Computed properties of Ca2FeCu3Si4 (P-4m2)

This crystal was built from Ca2FeRh3Si4 (P-4m2; itself a constructed crystal) by replacing Rh by Cu.

The geometry is from PBEsol (VASP, 500 eV cutoff) under symmetry constraints. Single-point runs followed with MS-PBEl (VASP). Values from the machine-learned potential SevenNet-l3i5 and r2SCAN (GPAW) follow a separate relaxation.

Computing times, on virtual CPUs of a shared Intel Xeon server
Method | k-points | One run
PBEsol (VASP) | 8×8×3 | not given
MS-PBEl (VASP) | 8×8×3 | not given
r2SCAN (GPAW) | 8×8×3 | 4.2 min on 8 CPUs
SevenNet-l3i5 | n/a | under 1 s on 1 CPU
One run is the wall time to compute the 10-atom cell from scratch, at fixed geometry with those k-points, plus any analysis of its bands, orbitals and charges, which differs between methods.

MS-PBEl is a meta-GGA “made simple”, meant for molecules on metals. The density of states is a broadened average over interpolated bands, and can be 20% or more from the value at the Fermi level itself. The spins were started parallel, and another order may lie lower.

data_Ca2FeCu3Si4
_symmetry_space_group_name_H-M 'P-4m2'
_symmetry_Int_Tables_number 115
_cell_length_a 3.988
_cell_length_b 3.988
_cell_length_c 9.807
_cell_angle_alpha 90
_cell_angle_beta 90
_cell_angle_gamma 90
loop_
_atom_site_label
_atom_site_fract_x
_atom_site_fract_y
_atom_site_fract_z
Si1 0.5 0 0.3704
Si2 0.5 0 0.1245
Ca1 0 0.5 0.2511
Fe1 0 0 0
Cu1 0.5 0.5 0
Cu2 0.5 0.5 0.5
Cu3 0 0 0.5

At 0 K, SevenNet-l3i5 finds no imaginary vibration in a supercell of 40 atoms.

Property | Method and value
Formation energy (eV/atom) | PBEsol gives −0.432, SevenNet-l3i5 gives −0.399
Spin moment per atom (μB) | PBEsol gives 0.16, MS-PBEl gives 0.22, r2SCAN gives 0.28
Volume per atom (Å³) | PBEsol gives 15.59, SevenNet-l3i5 gives 16.04
Bulk modulus (GPa) | SevenNet-l3i5 gives 100
Density of states at E_F (states/eV per atom) | PBEsol gives 0.53, MS-PBEl gives 0.49, r2SCAN gives 0.36

It has no band gap in PBEsol.